Relaxed crystal structures

Ca2FeAlO5 (Ima2), relaxed in r2SCAN+U:
{"group": "Ima2", "cell": {"a": 14.341, "b": 5.625, "c": 5.359}, "sites": [["Ca", "8c", 0.1095, 0.0306, 0], ["Fe", "4a", 0, 0, 0.4898], ["Al", "4b", 0.25, 0.5756, 0.0309], ["O", "4b", 0.25, 0.6496, 0.3593], ["O", "8c", 0.0149, 0.7462, 0.2415], ["O", "8c", 0.1463, 0.0725, 0.463]]}

Ca3Mo2O7 (Cmc21), relaxed in r2SCAN+U:
{"group": "Cmc2_1", "cell": {"a": 19.358, "b": 5.535, "c": 5.687}, "sites": [["Ca", "4a", 0, 0.2346, 0], ["Ca", "8b", 0.1888, 0.2424, 0.1084], ["Mo", "8b", 0.1009, 0.2514, 0.5555], ["O", "4a", 0, 0.3444, 0.5842], ["O", "8b", 0.0798, 0.0556, 0.2641], ["O", "8b", 0.1199, 0.4468, 0.843], ["O", "8b", 0.2, 0.1631, 0.5186]]}

Ca3Mo2O7 (Cmc21), relaxed in r2SCANh:
{"group": "Cmc2_1", "cell": {"a": 19.266, "b": 5.511, "c": 5.67}, "sites": [["Ca", "4a", 0, 0.2319, 0], ["Ca", "8b", 0.1881, 0.2401, 0.1059], ["Mo", "8b", 0.1003, 0.2533, 0.5542], ["O", "4a", 0, 0.3317, 0.5745], ["O", "8b", 0.0813, 0.0475, 0.2568], ["O", "8b", 0.1175, 0.4528, 0.8466], ["O", "8b", 0.1997, 0.1674, 0.5212]]}

SrCa3V4O12 (Pm), relaxed in r2SCAN+U:
{"group": "Pm", "cell": {"a": 5.313, "b": 7.739, "c": 5.338, "beta": 90.1}, "sites": [["Sr", "1a", 0.0022, 0, -0.0003], ["Ca", "1a", 0.4911, 0, 0.503], ["Ca", "1b", 0.05, 0.5, 0.0051], ["Ca", "1b", 0.5454, 0.5, 0.5039], ["V", "2c", 0.0192, 0.2525, 0.5052], ["V", "2c", 0.5205, 0.2531, 0.003], ["O", "1a", 0.0417, 0, 0.4625], ["O", "1a", 0.5145, 0, 0.0623], ["O", "1b", 0.5174, 0.5, 0.9416], ["O", "1b", 0.9982, 0.5, 0.5626], ["O", "2c", 0.2452, 0.2341, 0.7904], ["O", "2c", 0.2933, 0.2845, 0.2923], ["O", "2c", 0.7385, 0.2192, 0.7029], ["O", "2c", 0.7961, 0.2793, 0.2065]]}
